Relaxed structures from a DFT study of amorphous Cu65C35; melt-quenched

They can include metastable forms, forms that only their symmetry keeps from distorting, and reference structures, such as a clean host or a free molecule. Many lattices were held, and may come from another functional. Learned potentials proposed many of the starting structures, and made any amorphous part.

A cell of the glass (49 C and 91 Cu atoms), relaxed in PBEsol with its volume free:
140
Lattice="11.6195 0 0 0 11.6195 0 0 0 11.6195" pbc="T T T"
C 7.859 4.813 0.098
C 3.3 5.855 0.132
Cu 10.404 8.346 0.146
C 8.372 8.355 0.132
Cu 0.985 7.187 0.221
Cu 0.694 9.92 0.307
C 10.185 1.863 0.543
Cu 10.346 11.551 0.697
C 1.14 3.694 0.856
Cu 4.433 3.484 1.003
C 7.016 0.165 1.064
Cu 6.372 5.258 1.132
C 4.507 8.964 1.1
Cu 5.615 1.431 1.198
Cu 8.273 1.582 1.158
C 4.064 5.399 1.177
C 7.624 8.441 1.196
Cu 8.597 6.49 1.251
Cu 5.588 10.547 1.323
Cu 2.918 10.133 1.441
Cu 3.26 1.16 1.465
C 9.938 2.721 1.52
C 4.741 7.741 1.488
C 10.84 9.727 1.494
C 4.926 6.433 1.746
Cu 11.027 6.306 1.803
Cu 8.114 10.395 1.789
Cu 0.94 0.392 1.889
C 1.208 3.538 2.158
C 1.225 6.863 2.174
C 9.958 10.081 2.42
Cu 6.771 3.16 2.506
Cu 9.521 4.294 2.501
Cu 2.946 4.511 2.698
Cu 6.836 8.437 2.944
C 9.533 6.08 3.029
Cu 7.026 0.634 3.093
Cu 11.205 2.409 3.124
C 1.976 6.381 3.119
Cu 1.985 8.472 3.208
Cu 4.631 0.153 3.278
Cu 9.921 0.242 3.332
Cu 2.016 2.156 3.32
Cu 4.481 2.498 3.313
Cu 4.374 9.223 3.265
Cu 0.176 10.111 3.313
Cu 5.914 6.258 3.461
Cu 2.456 11.008 3.584
Cu 8.717 2.309 3.745
Cu 0.638 4.675 3.674
C 5.763 4.266 3.753
Cu 8.841 9.741 4.021
C 4.505 4.44 4.132
C 9.53 6.898 4.063
Cu 3.4 6.233 4.423
Cu 6.357 10.361 4.434
Cu 0.562 0.591 4.498
Cu 7.577 4.354 4.582
Cu 10.108 3.96 4.957
Cu 7.667 6.892 5.033
C 9.545 7.84 4.973
Cu 3.093 3.663 5.127
Cu 8.141 0.292 5.246
Cu 5.72 1.152 5.228
Cu 5.509 8.055 5.222
Cu 2.892 1.135 5.399
Cu 4.099 10.603 5.406
Cu 10.243 1.496 5.46
C 0.145 4.964 5.544
Cu 3.041 8.376 5.486
Cu 1.384 10.196 5.507
Cu 10.534 10.587 5.646
Cu 0.748 2.82 5.674
C 9.567 8.898 5.797
Cu 5.751 5.516 6.012
C 4.134 6.835 6.17
Cu 7.645 9.191 6.165
C 0.52 5.953 6.3
C 5.826 9.696 6.37
C 6.306 2.492 6.524
Cu 8.433 2.667 6.496
C 6.646 3.773 6.522
C 2.534 2.835 6.752
Cu 0.332 0.475 6.928
C 1.977 9.166 6.93
Cu 7.976 5.087 7.108
Cu 10.483 4.894 7.185
C 5.206 10.504 7.206
Cu 1.71 4.537 7.266
C 4.108 6.251 7.337
Cu 1.271 7.268 7.319
Cu 9.314 0.242 7.466
Cu 4.228 0.445 7.504
Cu 6.84 0.852 7.517
C 3.167 1.986 7.558
Cu 10.506 2.448 7.712
Cu 9.537 9.243 7.724
C 9.246 6.198 8.021
Cu 5.133 2.729 8.097
C 1.856 8.962 8.221
Cu 7.566 7.334 8.345
Cu 3.739 9.655 8.366
C 9.675 7.359 8.493
Cu 5.536 6.03 8.671
C 0.271 1.427 8.755
Cu 3.026 5.878 8.88
C 0.331 0.114 8.98
Cu 0.404 5.697 9.022
C 8.725 10.631 9.018
Cu 5.91 10.762 9.109
C 7.782 11.602 9.115
Cu 2.335 1.012 9.152
Cu 8.395 2.022 9.154
Cu 0.569 3.29 9.234
Cu 2.984 3.405 9.203
C 5.991 7.943 9.184
Cu 9.807 4.125 9.386
C 5.603 4.29 9.523
Cu 11.223 8.038 9.462
Cu 7.459 4.794 9.608
C 5.191 8.884 9.593
Cu 1.415 10.248 9.634
Cu 10.566 10.592 9.735
Cu 2.005 7.912 9.777
C 4.867 3.341 10.026
Cu 8.763 8.852 9.953
Cu 10.654 1.567 10.353
Cu 7.028 0.578 10.813
Cu 4.208 1.734 10.789
C 2.726 6.512 10.801
Cu 1.606 4.758 10.915
Cu 10.485 6.092 10.898
Cu 3.897 9.609 10.865
C 8.969 4.835 11.017
C 2.703 0.559 11.199
Cu 6.378 8.723 11.2
Cu 1.771 2.283 11.307
Cu 6.603 3.157 11.341
C 2.317 10.897 11.327
Cu 10.946 3.829 11.607

A cell of the glass (49 C and 91 Cu atoms), relaxed in PBEsol with its volume free:
140
Lattice="11.6233 0 0 0 11.6233 0 0 0 11.6233" pbc="T T T"
C 4.039 4.787 0.001
C 8.984 6.135 0.148
Cu 8.556 10.667 0.285
C 3.431 8.334 0.47
C 7.781 6.382 0.581
Cu 0.126 11.531 0.795
C 5.253 0.075 0.925
Cu 8.361 2.192 0.896
C 4.459 7.831 1.05
Cu 1.823 9.464 0.961
Cu 6.099 6.923 1.064
C 0.438 1.88 1.216
Cu 10.66 6.276 1.215
Cu 10.541 9.405 1.337
Cu 5.031 4.576 1.514
Cu 0.089 3.928 1.607
Cu 7.64 8.709 1.612
C 10.044 11.349 1.584
C 0.998 5.754 1.693
C 9.001 0.47 1.914
C 1.43 2.08 2.059
C 5.103 11.056 2.088
Cu 7.068 0.256 2.171
C 7.598 3.37 2.257
Cu 9.464 3.871 2.42
C 6.503 4.051 2.518
Cu 0.65 7.804 2.465
Cu 4.425 1.213 2.617
Cu 7.754 5.827 2.636
C 2.601 2.17 2.666
C 1.495 5.357 2.818
C 10.307 7.584 2.831
C 9.297 8.439 2.772
Cu 5.153 8.062 2.871
C 1.648 9.44 2.912
Cu 11.24 2.026 3.205
Cu 8.888 10.315 3.155
Cu 3.736 10.389 3.328
Cu 8.615 1.776 3.424
C 3.461 2.657 3.526
Cu 6.209 10.126 3.529
Cu 10.265 5.752 3.648
Cu 5.066 3.737 3.891
Cu 7.679 8.079 3.917
C 1.815 10.284 3.912
Cu 2.812 4.56 3.963
C 4.39 6.957 4.229
Cu 6.253 1.559 4.281
Cu 7.496 3.915 4.316
C 4.415 5.639 4.412
Cu 0.971 5.944 4.578
Cu 1.977 8.299 4.641
Cu 9.861 3.473 4.789
Cu 0.392 11.33 4.764
Cu 10.879 7.868 4.865
C 0.394 1.678 5.012
Cu 7.84 11.46 4.996
Cu 6.156 6.354 5.203
Cu 4.449 8.669 5.167
C 9.676 10.692 5.164
Cu 10.123 1.076 5.345
C 10.622 9.8 5.347
Cu 5.13 11.325 5.358
Cu 3.294 2.302 5.477
Cu 8.558 5.848 5.492
C 1.224 2.499 5.633
Cu 2.743 10.591 5.666
C 10.963 6.072 5.763
Cu 3.058 6.577 5.824
C 7.528 7.557 5.803
Cu 6.701 9.443 5.922
Cu 7.956 2.114 5.986
C 10.313 4.917 6.028
Cu 4.418 4.638 6.214
Cu 1.906 4.217 6.362
Cu 0.55 9.269 6.405
Cu 5.527 2.372 6.458
Cu 6.828 4.369 6.58
Cu 11.296 3.17 6.831
Cu 0.847 6.88 6.775
C 8.193 8.065 6.834
Cu 8.731 10.57 7.149
Cu 6.682 0.239 7.21
Cu 9.045 3.909 7.188
Cu 4.958 7.184 7.323
Cu 4.658 9.815 7.262
Cu 4.024 0.65 7.39
Cu 1.694 1.856 7.502
C 1.375 10.627 7.515
C 2.313 11.544 7.569
Cu 9.495 1.426 7.733
Cu 2.738 8.259 7.7
C 8.892 8.638 7.817
Cu 11.047 10.845 7.799
Cu 3.704 3.159 8.031
Cu 10.674 5.638 7.964
Cu 2.902 5.65 8.053
Cu 7.252 2.477 8.431
Cu 5.418 4.797 8.454
C 5.613 1.124 8.568
Cu 8.509 6.884 8.72
Cu 10.564 8.162 8.67
Cu 1.144 4.055 9
Cu 0.963 9.356 9.008
C 5.815 6.822 9.076
C 11.087 1.308 9.188
C 0.459 2.233 9.225
Cu 0.926 6.841 9.189
Cu 3.199 10.429 9.17
C 10.301 0.23 9.281
C 4.867 2.003 9.255
Cu 10.302 3.497 9.262
C 6.843 6.018 9.262
Cu 7.913 9.368 9.322
Cu 5.793 10.895 9.291
Cu 8.14 4.62 9.433
Cu 4.938 8.517 9.375
Cu 8.296 0.177 9.476
Cu 2.328 1.748 9.844
C 2.19 5.532 9.886
Cu 10.315 6.157 10.272
Cu 10.442 10.214 10.326
Cu 2.556 8.196 10.402
C 7.956 1.848 10.485
C 8.578 3 10.496
Cu 4.434 3.319 10.456
C 6.273 9.461 10.539
C 2.614 11.608 10.724
C 3.077 5.165 10.822
Cu 5.701 5.546 10.826
Cu 4.343 0.834 10.952
Cu 0.125 2.666 11.131
Cu 0.021 8.215 11.062
Cu 9.089 8.172 11.208
Cu 6.686 0.718 11.378
Cu 1.047 5.869 11.448
C 7.295 9.301 11.373
Cu 4.461 9.977 11.385
C 1.718 11.12 11.511
Cu 9.67 4.203 11.606
